Relaxed point defects in IrLa7O12 (R-3)

Each is one defect in a periodic cell, named by the atoms that it adds and removes. Nearby atoms may have rearranged, and its site needn't be the most stable one. Unless it was free, the lattice is the bulk crystal's, which may come from another functional.

Ir in place of one O atom (Ir4La21O35, charge +3), relaxed in r2SCAN:
60
Lattice="0 0 -10.2521 5.3051 -9.1887 0 -5.3051 -9.1887 0" pbc="T T T"
O -1.409 -13.934 -9.561
O 2.15 -12.574 -9.55
O -0.736 -10.313 -9.578
O 3.276 -8.948 -9.421
O 0.607 -1.89 -9.424
La -2.322 -5.504 -8.769
La -1.115 -16.012 -8.609
La -2.794 -9.836 -8.584
La 0.775 -8.575 -8.61
La 1.596 -4.181 -8.647
La 0.017 -12.315 -8.522
La 3.625 -11.104 -8.427
O 1.819 -6.463 -7.864
O 0.916 -14.684 -7.678
O -1.564 -7.598 -7.69
O -0.663 -4.291 -7.673
O -2.202 -11.906 -7.541
O 1.343 -10.567 -7.521
Ir -3.796 -7.468 -7.137
Ir -0.032 -6.127 -6.777
O -0.46 -16.467 -6.358
O -3.283 -9.36 -6.323
O 3.883 -10.804 -6.117
O 0.683 -7.874 -5.845
O 1.216 -4.771 -5.805
O -1.71 -5.811 -5.596
La -2.512 -11.894 -5.193
La 1.636 -10.213 -5.197
La 1.03 -14.603 -5.11
La 2.637 -6.585 -5.079
La -1.617 -8.152 -5.02
La -0.863 -3.64 -5.044
La -0.015 -0.046 -5.01
O -1.133 -13.728 -4.459
O 1.886 -12.481 -4.405
O -0.715 -10.489 -4.436
O 3.148 -8.75 -4.107
O -3.927 -7.466 -4.068
O 0.851 -2.063 -4.124
Ir 0.006 -12.221 -3.448
O 2.22 -6.484 -2.774
O -1.436 -7.832 -2.71
O -0.715 -3.961 -2.701
O 0.709 -13.974 -2.477
O -1.867 -11.966 -2.467
O 1.16 -10.719 -2.47
La -3.631 -7.112 -1.86
La 2.685 -8.717 -1.762
La 0.013 -6.097 -1.848
La 0.923 -2.461 -1.772
La -1.628 -14.193 -1.664
La 2.55 -12.604 -1.669
La -0.89 -9.83 -1.65
O 4.054 -10.694 -0.985
O -0.545 -16.613 -0.797
O -3.513 -9.297 -0.781
O -2.12 -5.686 -0.795
O 0.689 -8.142 -0.691
O 1.42 -4.477 -0.731
Ir 5.188 -9.298 -0.094

Ir in place of one O atom (Ir4La21O35, charge +5, atomic moments summing to 1.8 μB), loosely relaxed in r2SCAN:
60
Lattice="0 0 -10.2521 5.3051 -9.1887 0 -5.3051 -9.1887 0" pbc="T T T"
Ir 5.284 -9.216 -10.21
O -1.409 -13.916 -9.6
O 2.099 -12.728 -9.521
O -0.822 -10.171 -9.542
O -4.033 -7.762 -9.343
O 0.689 -1.763 -9.312
O 3.622 -9.025 -8.882
La 0.866 -8.638 -8.711
La -0.782 -15.887 -8.649
La -2.574 -5.78 -8.646
La 1.709 -4.217 -8.628
La -0.036 -12.258 -8.529
La 3.69 -11.402 -8.539
La -2.793 -9.66 -8.37
O -0.596 -4.559 -7.948
O -1.049 -7.543 -7.761
O 0.66 -14.454 -7.451
O -2.214 -11.905 -7.518
O 1.323 -10.639 -7.497
O 2.202 -6.751 -7.535
Ir 3.337 -8.665 -6.834
Ir 0.038 -6.138 -6.766
O 4.009 -10.552 -6.305
O -3.113 -9.547 -6.061
O -1.778 -5.728 -5.877
O 1.098 -4.659 -5.819
O 0.57 -7.542 -5.496
La -2.516 -11.79 -5.184
La 1.454 -10.225 -5.214
La 1.075 -14.449 -5.142
La 2.633 -6.322 -5.005
La -0.907 -3.574 -4.993
La -5.103 -9.205 -4.922
La -1.688 -8.046 -4.945
O 3.145 -8.607 -4.692
O -1.112 -13.682 -4.425
O 1.929 -12.406 -4.355
O -0.741 -10.422 -4.341
O -3.946 -7.321 -4.166
O 0.737 -2.082 -4.1
Ir 0.004 -12.191 -3.408
O -0.768 -4.065 -2.754
O 2.215 -6.554 -2.746
O -1.515 -7.818 -2.633
O 0.693 -13.941 -2.441
O -1.868 -11.971 -2.446
O 1.164 -10.712 -2.449
La 2.708 -8.774 -1.96
La -3.67 -7.087 -1.772
La 0.865 -2.506 -1.753
La -1.653 -14.21 -1.661
La -0.009 -6.143 -1.73
La 2.53 -12.654 -1.61
La -0.928 -9.842 -1.637
O -3.785 -9.428 -1.203
O -0.75 -16.728 -0.899
O 4.029 -10.618 -0.904
O 0.868 -8.235 -0.744
O -2.137 -5.728 -0.691
O 1.408 -4.501 -0.68

Ir in place of one O atom (Ir4La21O35, charge -1), loosely relaxed in r2SCAN:
60
Lattice="0 0 -10.2521 5.3051 -9.1887 0 -5.3051 -9.1887 0" pbc="T T T"
O -1.437 -13.916 -9.561
O -0.752 -10.203 -9.569
O 2.178 -12.607 -9.54
O 3.414 -8.888 -9.334
O 0.695 -1.796 -9.321
Ir -3.997 -7.506 -9.194
La 0.027 -12.262 -8.573
La 0.893 -8.542 -8.645
La 1.617 -4.109 -8.641
La 3.666 -11.13 -8.524
La -2.504 -5.634 -8.535
La -1.061 -15.889 -8.356
La -2.703 -9.727 -8.392
O -1.09 -7.594 -7.759
O 1.861 -6.397 -7.795
O -0.667 -4.376 -7.797
O -2.156 -11.924 -7.508
O 1.392 -10.537 -7.544
O 0.735 -14.112 -7.379
Ir 0.035 -6.124 -6.781
O 3.908 -10.841 -6.189
O -0.786 -16.276 -6.071
O -3.106 -9.639 -6.085
O 0.714 -7.87 -5.797
O -1.836 -5.84 -5.809
O 1.198 -4.625 -5.808
La 0.909 -14.647 -5.164
La -2.552 -11.859 -5.156
La 1.633 -10.26 -5.213
La -5.294 -9.176 -5.146
La -1.634 -8.126 -5.07
La -0.91 -3.686 -5.076
La 2.54 -6.539 -4.989
O -1.19 -13.751 -4.363
O 1.877 -12.511 -4.374
O -0.683 -10.512 -4.394
O -3.87 -7.523 -4.158
O 3.141 -8.849 -4.127
O 0.728 -2.052 -4.13
Ir -0.007 -12.263 -3.401
O -0.737 -4.112 -2.788
O -1.401 -7.812 -2.746
O 2.158 -6.521 -2.704
O 0.678 -14.027 -2.428
O -1.868 -12.002 -2.419
O 1.129 -10.795 -2.401
La 2.729 -8.826 -1.791
La -3.632 -7.152 -1.832
La 0.871 -2.447 -1.799
La -0.008 -6.135 -1.715
La -1.629 -14.293 -1.631
La 2.571 -12.694 -1.649
La -0.96 -9.838 -1.647
O -0.705 -16.715 -1.187
O -3.498 -9.516 -1.162
O 4.018 -10.815 -1.079
O 0.719 -8.2 -0.702
O -2.083 -5.677 -0.724
O 1.397 -4.473 -0.688
Ir 5.263 -9.248 -0.099

Ir in place of one O atom (Ir4La21O35, charge -3), loosely relaxed in r2SCAN:
60
Lattice="0 0 -10.2521 5.3051 -9.1887 0 -5.3051 -9.1887 0" pbc="T T T"
Ir -5.211 -9.079 -10.211
O -1.411 -13.84 -9.606
O 2.172 -12.629 -9.558
O -0.662 -10.164 -9.636
O 3.409 -8.896 -9.364
O 0.686 -1.812 -9.373
La 0.929 -8.539 -8.672
La 0.03 -12.207 -8.58
La 3.691 -11.13 -8.584
La 1.633 -4.085 -8.632
La -1.07 -15.903 -8.476
La -2.697 -9.766 -8.52
La -2.538 -5.635 -8.478
O -1.001 -7.488 -7.896
O 1.857 -6.365 -7.86
Ir -4.102 -7.729 -7.78
O -0.622 -4.303 -7.781
O -2.138 -11.944 -7.513
O 1.414 -10.506 -7.544
O 0.762 -13.948 -7.36
Ir 0.063 -6.071 -6.805
O 3.888 -10.854 -6.224
O -0.969 -16.173 -6.026
O -3.001 -9.777 -6.015
O 0.689 -7.867 -5.847
O -1.779 -5.769 -5.793
O 1.201 -4.592 -5.775
La 0.032 -18.32 -5.343
La 0.863 -14.718 -5.227
La 1.652 -10.256 -5.198
La -1.71 -8.08 -5.186
La -2.567 -11.859 -5.121
La -0.91 -3.649 -5.053
La 2.473 -6.531 -4.943
O -1.204 -13.751 -4.352
O 1.873 -12.542 -4.387
O -0.635 -10.541 -4.41
O 3.166 -8.864 -4.093
O -3.938 -7.584 -4.081
O 0.685 -1.998 -4.078
Ir -0.003 -12.283 -3.41
O -1.372 -7.792 -2.808
O -0.734 -4.185 -2.77
O 2.187 -6.532 -2.631
O 0.63 -14.093 -2.461
O -1.87 -11.952 -2.435
O 1.161 -10.819 -2.421
La -3.677 -7.227 -1.799
La 2.515 -12.785 -1.681
La -0.886 -9.813 -1.712
La 2.894 -8.872 -1.726
La -0.003 -6.16 -1.687
La 0.765 -2.335 -1.727
La -1.647 -14.225 -1.64
O 3.85 -11.024 -1.187
O -0.621 -16.488 -0.857
O -3.313 -9.398 -0.87
O 0.821 -8.226 -0.752
O 1.345 -4.411 -0.69
O -2.161 -5.855 -0.638

Ir in place of one O atom (Ir4La21O35, charge +2, atomic moments summing to 0.9 μB), loosely relaxed in r2SCAN:
60
Lattice="0 0 -10.2521 5.3051 -9.1887 0 -5.3051 -9.1887 0" pbc="T T T"
O -1.409 -13.916 -9.556
O 2.144 -12.564 -9.556
O -0.729 -10.308 -9.564
O 3.286 -8.933 -9.378
O 0.606 -1.866 -9.38
La -2.323 -5.486 -8.763
La -1.078 -16.016 -8.625
La -2.809 -9.799 -8.6
La 0.792 -8.561 -8.611
La 1.605 -4.162 -8.636
La 0.015 -12.303 -8.509
La 3.638 -11.095 -8.453
O 1.826 -6.454 -7.873
O 0.929 -14.67 -7.663
O -1.566 -7.575 -7.676
O -0.654 -4.288 -7.672
O -2.201 -11.881 -7.532
O 1.345 -10.557 -7.522
Ir -3.788 -7.458 -7.144
Ir -0.022 -6.122 -6.778
O -0.446 -16.454 -6.35
O -3.272 -9.342 -6.317
O 3.881 -10.801 -6.129
O 0.69 -7.875 -5.847
O 1.228 -4.757 -5.815
O -1.692 -5.811 -5.582
La -2.513 -11.896 -5.181
La 1.633 -10.217 -5.195
La 1.03 -14.613 -5.083
La 2.637 -6.576 -5.079
La -1.609 -8.149 -5.01
La -0.863 -3.641 -5.045
La -0.012 -0.047 -5.023
O -1.143 -13.738 -4.479
O 1.893 -12.484 -4.414
O -0.718 -10.489 -4.446
O 3.148 -8.748 -4.123
O 0.841 -2.065 -4.127
O -3.934 -7.486 -4.033
Ir -0.001 -12.23 -3.463
O 2.197 -6.475 -2.793
O -1.429 -7.84 -2.704
O -0.717 -4.017 -2.725
O 0.684 -13.993 -2.495
O -1.862 -11.978 -2.479
O 1.141 -10.741 -2.477
La -3.664 -7.175 -1.818
La 0.014 -6.116 -1.829
La -1.642 -14.212 -1.663
La 2.551 -12.613 -1.693
La 2.736 -8.75 -1.746
La 0.871 -2.427 -1.747
La -0.908 -9.846 -1.643
O 4.009 -10.741 -1.135
O -0.633 -16.556 -0.842
O -3.441 -9.374 -0.827
O -2.141 -5.722 -0.781
O 0.707 -8.166 -0.683
O 1.397 -4.47 -0.708
Ir 5.242 -9.221 -0.01

Ir in place of one O atom (Ir4La21O35, charge +4, atomic moments summing to 0.9 μB), loosely relaxed in r2SCAN:
60
Lattice="0 0 -10.2521 5.3051 -9.1887 0 -5.3051 -9.1887 0" pbc="T T T"
O -0.722 -10.33 -9.583
O -1.401 -13.944 -9.536
O 2.164 -12.574 -9.542
O 3.273 -8.938 -9.423
O 0.62 -1.884 -9.434
La -2.285 -5.49 -8.816
La 1.593 -4.182 -8.65
La -1.136 -16.014 -8.615
La -2.769 -9.856 -8.621
La 0.788 -8.588 -8.627
La 0.036 -12.318 -8.511
La 3.638 -11.096 -8.413
O 1.798 -6.465 -7.856
O 0.967 -14.715 -7.662
O -1.572 -7.588 -7.698
O -0.658 -4.289 -7.685
O -2.203 -11.892 -7.542
O 1.354 -10.57 -7.525
Ir -3.764 -7.456 -7.1
Ir -0.054 -6.136 -6.79
O -0.386 -16.528 -6.385
O -3.345 -9.319 -6.363
O 3.889 -10.799 -6.094
O 0.659 -7.863 -5.831
O 1.171 -4.808 -5.785
O -1.759 -5.822 -5.678
La -2.517 -11.917 -5.191
La 1.629 -10.214 -5.201
La 1.017 -14.583 -5.064
La 2.62 -6.589 -5.054
La -1.61 -8.169 -5.002
La -0.875 -3.649 -5.048
La -0.034 -0.065 -4.934
O -1.146 -13.74 -4.452
O 1.881 -12.478 -4.407
O -0.735 -10.486 -4.445
O 3.134 -8.741 -4.104
O -3.925 -7.464 -4.069
O 0.852 -2.079 -4.13
Ir -0.003 -12.214 -3.452
O 2.231 -6.482 -2.764
O -1.43 -7.822 -2.723
O -0.718 -3.954 -2.708
O 0.71 -13.961 -2.476
O -1.869 -11.961 -2.466
O 1.152 -10.712 -2.484
La -3.622 -7.099 -1.864
La 0.021 -6.09 -1.856
La 2.674 -8.712 -1.756
La 0.921 -2.471 -1.771
La -1.621 -14.182 -1.652
La 2.55 -12.587 -1.667
La -0.888 -9.827 -1.658
O 4.055 -10.688 -0.965
O -0.524 -16.605 -0.776
O -3.518 -9.276 -0.774
O -2.112 -5.67 -0.822
O 0.682 -8.143 -0.696
O 1.427 -4.478 -0.727
Ir 5.19 -9.292 -0.104

Ir in place of one O atom (Ir4La21O35, charge -2, atomic moments summing to 0.8 μB), loosely relaxed in r2SCAN:
60
Lattice="0 0 -10.2521 5.3051 -9.1887 0 -5.3051 -9.1887 0" pbc="T T T"
Ir -5.286 -9.173 -10.226
O -1.421 -13.841 -9.642
O 2.185 -12.614 -9.593
O -0.66 -10.206 -9.648
O 3.363 -8.92 -9.362
O 0.68 -1.845 -9.354
La 0.903 -8.562 -8.681
La 1.599 -4.094 -8.659
La 0.044 -12.252 -8.589
La -2.528 -5.654 -8.551
La -1.16 -15.883 -8.512
La 3.673 -11.142 -8.549
La -2.663 -9.807 -8.502
Ir -4.195 -7.788 -8.165
O -1.041 -7.527 -7.877
O 1.823 -6.377 -7.858
O -0.647 -4.326 -7.779
O -2.14 -11.976 -7.524
O 1.395 -10.533 -7.546
O 0.808 -14.013 -7.391
Ir 0.036 -6.096 -6.806
O 3.885 -10.858 -6.214
O -0.898 -16.18 -6.082
O -3.008 -9.738 -6.063
O 0.695 -7.878 -5.848
O -1.821 -5.817 -5.806
O 1.192 -4.616 -5.791
La -5.27 -9.137 -5.367
La 0.885 -14.689 -5.22
La -2.557 -11.86 -5.154
La 1.654 -10.254 -5.214
La -1.667 -8.115 -5.137
La -0.909 -3.673 -5.077
La 2.507 -6.535 -4.993
O -1.181 -13.743 -4.366
O 1.876 -12.531 -4.391
O -0.648 -10.523 -4.414
O 3.179 -8.841 -4.138
O -3.929 -7.571 -4.131
O 0.705 -2.007 -4.13
Ir 0.005 -12.266 -3.415
O -1.402 -7.808 -2.791
O -0.732 -4.138 -2.777
O 2.171 -6.525 -2.686
O -1.876 -11.961 -2.455
O 0.666 -14.053 -2.446
O 1.173 -10.79 -2.439
La 2.828 -8.822 -1.782
La -3.686 -7.224 -1.801
La 0.833 -2.373 -1.79
La -1.642 -14.237 -1.674
La 2.551 -12.716 -1.687
La -0.9 -9.825 -1.709
La -0.013 -6.15 -1.721
O 3.974 -10.867 -1.176
O -0.664 -16.567 -0.92
O -3.38 -9.443 -0.92
O 0.775 -8.205 -0.756
O -2.168 -5.814 -0.7
O 1.357 -4.437 -0.717
